Relaxed structures from a DFT study of RuO2 adsorbed on Ru(10-11)

They can include metastable forms and reference structures, such as a clean host or a free molecule. Learned potentials proposed many of the starting structures, and made any amorphous part.

A slab (O2Ru57), relaxed in rev-vdW-DF2 with the first 28 atoms held:
59
Lattice="9.7555 0 0 -4.8777 9.4871 0 0 0 22.5" pbc="T T F"
Ru 3.493 0 6
Ru 8.371 1.355 6
Ru 3.493 2.711 6
Ru -1.385 4.066 6
Ru 3.493 5.421 6
Ru -1.385 6.777 6
Ru 3.493 8.132 6
Ru 0.866 0 6.343
Ru 5.743 1.355 6.343
Ru 0.866 2.711 6.343
Ru 5.744 4.066 6.343
Ru 0.866 5.421 6.343
Ru 5.744 6.777 6.343
Ru 0.866 8.132 6.343
Ru 7.241 0 8.058
Ru 2.363 1.355 8.058
Ru 7.241 2.711 8.058
Ru 2.363 4.066 8.058
Ru -2.515 5.421 8.058
Ru 2.363 6.777 8.058
Ru -2.515 8.132 8.058
Ru 4.614 0 8.401
Ru -0.264 1.355 8.401
Ru 4.614 2.711 8.401
Ru -0.264 4.066 8.401
Ru 4.614 5.421 8.401
Ru -0.264 6.777 8.401
Ru 4.614 8.132 8.401
Ru 6.093 1.379 10.143
Ru 1.246 2.704 10.112
Ru 1.244 8.152 10.11
Ru -3.666 9.478 10.145
Ru 6.112 4.073 10.175
Ru 1.235 5.426 10.162
Ru 6.112 6.783 10.176
Ru 8.337 0.011 10.484
Ru 3.461 1.358 10.483
Ru 8.357 2.702 10.46
Ru 3.467 4.071 10.486
Ru -1.406 5.426 10.479
Ru 3.467 6.782 10.485
Ru -1.398 8.151 10.456
Ru 5.003 0.015 12.115
Ru 0.129 1.352 12.115
Ru 5.003 2.727 12.147
Ru 0.086 3.944 12.138
Ru 4.915 5.427 12.136
Ru 0.087 6.913 12.136
Ru 4.998 8.129 12.149
Ru 7.205 1.379 12.42
Ru 2.347 2.666 12.418
Ru 2.344 8.19 12.417
Ru -2.55 9.47 12.418
Ru 7.224 4.066 12.586
Ru 2.29 5.428 12.584
Ru -2.527 6.79 12.587
Ru -0.718 5.427 13.934
O -2.699 5.426 14.085
O 1.197 5.424 14.156

A slab (O2Ru57), relaxed in rev-vdW-DF2 with the first 28 atoms held:
59
Lattice="9.7555 0 0 -4.8777 9.4871 0 0 0 22.5" pbc="T T F"
Ru 3.493 0 6
Ru 8.371 1.355 6
Ru 3.493 2.711 6
Ru -1.385 4.066 6
Ru 3.493 5.421 6
Ru -1.385 6.777 6
Ru 3.493 8.132 6
Ru 0.866 0 6.343
Ru 5.743 1.355 6.343
Ru 0.866 2.711 6.343
Ru 5.744 4.066 6.343
Ru 0.866 5.421 6.343
Ru 5.744 6.777 6.343
Ru 0.866 8.132 6.343
Ru 7.241 0 8.058
Ru 2.363 1.355 8.058
Ru 7.241 2.711 8.058
Ru 2.363 4.066 8.058
Ru -2.515 5.421 8.058
Ru 2.363 6.777 8.058
Ru -2.515 8.132 8.058
Ru 4.614 0 8.401
Ru -0.264 1.355 8.401
Ru 4.614 2.711 8.401
Ru -0.264 4.066 8.401
Ru 4.614 5.421 8.401
Ru -0.264 6.777 8.401
Ru 4.614 8.132 8.401
Ru 6.094 1.377 10.144
Ru 1.242 2.712 10.119
Ru 1.229 5.422 10.142
Ru 1.231 8.151 10.131
Ru -3.668 9.479 10.143
Ru 6.111 4.067 10.166
Ru 6.114 6.786 10.169
Ru 8.339 0.009 10.491
Ru 3.458 1.354 10.486
Ru 8.359 2.704 10.461
Ru 3.473 4.062 10.476
Ru -1.396 5.434 10.483
Ru 3.468 6.778 10.488
Ru -1.398 8.145 10.462
Ru 4.997 0.025 12.12
Ru 0.141 1.36 12.124
Ru 4.986 2.71 12.141
Ru 4.921 5.414 12.13
Ru 4.989 8.13 12.145
Ru 0.09 3.967 12.166
Ru 0.142 6.904 12.218
Ru 7.207 1.396 12.42
Ru 2.34 2.692 12.421
Ru 2.376 8.231 12.427
Ru -2.556 9.46 12.413
Ru 2.321 5.44 12.492
Ru 7.197 4.038 12.564
Ru -2.543 6.783 12.557
Ru -0.862 5.441 13.925
O 1.033 6.077 13.904
O 6.928 5.381 14.057

A slab (O2Ru57), relaxed in rev-vdW-DF2 with the first 28 atoms held:
59
Lattice="9.7555 0 0 -4.8777 9.4871 0 0 0 22.5" pbc="T T F"
Ru 3.493 0 6
Ru 8.371 1.355 6
Ru 3.493 2.711 6
Ru -1.385 4.066 6
Ru 3.493 5.421 6
Ru -1.385 6.777 6
Ru 3.493 8.132 6
Ru 0.866 0 6.343
Ru 5.743 1.355 6.343
Ru 0.866 2.711 6.343
Ru 5.744 4.066 6.343
Ru 0.866 5.421 6.343
Ru 5.744 6.777 6.343
Ru 0.866 8.132 6.343
Ru 7.241 0 8.058
Ru 2.363 1.355 8.058
Ru 7.241 2.711 8.058
Ru 2.363 4.066 8.058
Ru -2.515 5.421 8.058
Ru 2.363 6.777 8.058
Ru -2.515 8.132 8.058
Ru 4.614 0 8.401
Ru -0.264 1.355 8.401
Ru 4.614 2.711 8.401
Ru -0.264 4.066 8.401
Ru 4.614 5.421 8.401
Ru -0.264 6.777 8.401
Ru 4.614 8.132 8.401
Ru 6.117 1.369 10.117
Ru 1.212 2.702 10.145
Ru 6.092 4.087 10.145
Ru 1.233 5.416 10.131
Ru 1.228 8.139 10.142
Ru 1.235 0.011 10.166
Ru 6.114 6.779 10.169
Ru 8.348 0.013 10.476
Ru 3.482 1.374 10.458
Ru 8.333 2.724 10.486
Ru 3.461 4.07 10.486
Ru -1.396 5.418 10.465
Ru 3.467 6.786 10.489
Ru -1.398 8.125 10.483
Ru 0.101 1.368 12.142
Ru 5.016 2.719 12.125
Ru 0.124 4.053 12.12
Ru 4.994 5.433 12.142
Ru 4.922 8.149 12.132
Ru 4.966 0.109 12.159
Ru 0.143 6.665 12.221
Ru 7.214 1.39 12.422
Ru 2.328 2.677 12.418
Ru 7.202 4.101 12.417
Ru 2.378 5.339 12.425
Ru 2.325 8.129 12.495
Ru 2.321 0.042 12.563
Ru -2.546 6.787 12.56
O 1.033 7.501 13.907
Ru -0.863 8.127 13.928
O -2.829 8.188 14.058

A slab (O2Ru57), relaxed in rev-vdW-DF2 with the first 28 atoms held:
59
Lattice="9.7555 0 0 -4.8777 9.4871 0 0 0 22.5" pbc="T T F"
Ru 3.493 0 6
Ru 8.371 1.355 6
Ru 3.493 2.711 6
Ru -1.385 4.066 6
Ru 3.493 5.421 6
Ru -1.385 6.777 6
Ru 3.493 8.132 6
Ru 0.866 0 6.343
Ru 5.743 1.355 6.343
Ru 0.866 2.711 6.343
Ru 5.744 4.066 6.343
Ru 0.866 5.421 6.343
Ru 5.744 6.777 6.343
Ru 0.866 8.132 6.343
Ru 7.241 0 8.058
Ru 2.363 1.355 8.058
Ru 7.241 2.711 8.058
Ru 2.363 4.066 8.058
Ru -2.515 5.421 8.058
Ru 2.363 6.777 8.058
Ru -2.515 8.132 8.058
Ru 4.614 0 8.401
Ru -0.264 1.355 8.401
Ru 4.614 2.711 8.401
Ru -0.264 4.066 8.401
Ru 4.614 5.421 8.401
Ru -0.264 6.777 8.401
Ru 4.614 8.132 8.401
Ru 6.121 4.087 10.11
Ru 1.212 5.412 10.144
Ru 6.093 6.801 10.143
Ru 1.246 8.125 10.112
Ru 1.234 0.007 10.175
Ru 6.112 1.36 10.162
Ru 1.234 2.717 10.176
Ru 8.344 0.005 10.486
Ru 3.472 1.359 10.479
Ru 8.344 2.716 10.485
Ru 3.479 4.085 10.457
Ru -1.419 5.432 10.484
Ru 3.461 6.78 10.483
Ru -1.399 8.124 10.46
Ru 0.036 1.361 12.135
Ru 4.964 2.847 12.137
Ru 0.12 4.063 12.149
Ru 5.003 5.436 12.115
Ru 0.128 6.774 12.115
Ru 5.003 8.148 12.146
Ru 0.086 9.365 12.138
Ru 7.221 4.124 12.417
Ru 2.327 5.404 12.418
Ru -2.551 6.8 12.42
Ru 2.346 8.087 12.418
Ru 2.345 -0.001 12.586
Ru 7.167 1.363 12.583
Ru 2.349 2.724 12.587
Ru 4.157 1.361 13.934
O 2.176 1.36 14.085
O 6.072 1.359 14.155

A slab (O2Ru57), relaxed in rev-vdW-DF2 with the first 28 atoms held:
59
Lattice="9.7555 0 0 -4.8777 9.4871 0 0 0 22.5" pbc="T T F"
Ru 3.493 0 6
Ru 8.371 1.355 6
Ru 3.493 2.711 6
Ru -1.385 4.066 6
Ru 3.493 5.421 6
Ru -1.385 6.777 6
Ru 3.493 8.132 6
Ru 0.866 0 6.343
Ru 5.743 1.355 6.343
Ru 0.866 2.711 6.343
Ru 5.744 4.066 6.343
Ru 0.866 5.421 6.343
Ru 5.744 6.777 6.343
Ru 0.866 8.132 6.343
Ru 7.241 0 8.058
Ru 2.363 1.355 8.058
Ru 7.241 2.711 8.058
Ru 2.363 4.066 8.058
Ru -2.515 5.421 8.058
Ru 2.363 6.777 8.058
Ru -2.515 8.132 8.058
Ru 4.614 0 8.401
Ru -0.264 1.355 8.401
Ru 4.614 2.711 8.401
Ru -0.264 4.066 8.401
Ru 4.614 5.421 8.401
Ru -0.264 6.777 8.401
Ru 4.614 8.132 8.401
Ru 1.242 2.728 10.134
Ru 1.23 5.426 10.14
Ru 6.094 6.78 10.147
Ru 1.202 8.143 10.146
Ru -3.608 9.464 10.13
Ru 6.109 1.364 10.183
Ru 6.112 4.07 10.186
Ru 3.474 1.362 10.482
Ru -1.401 2.726 10.462
Ru 3.472 4.076 10.479
Ru -1.41 5.421 10.497
Ru 3.463 6.777 10.484
Ru -1.398 8.126 10.491
Ru 3.458 9.473 10.45
Ru 0.08 1.247 12.01
Ru 5.016 0.008 12.142
Ru 4.977 2.719 12.13
Ru 5.031 5.415 12.143
Ru 0.137 6.784 12.137
Ru 5.029 8.128 12.118
Ru 0.138 4.178 12.175
Ru 2.374 5.46 12.421
Ru -2.543 6.79 12.429
Ru 2.343 8.145 12.414
Ru 2.35 2.754 12.545
Ru 7.261 4.131 12.539
Ru 2.338 0.037 12.557
Ru 7.237 1.312 12.55
O 7.95 2.736 13.821
O 2.051 1.455 14.025
Ru 0.191 2.375 13.979
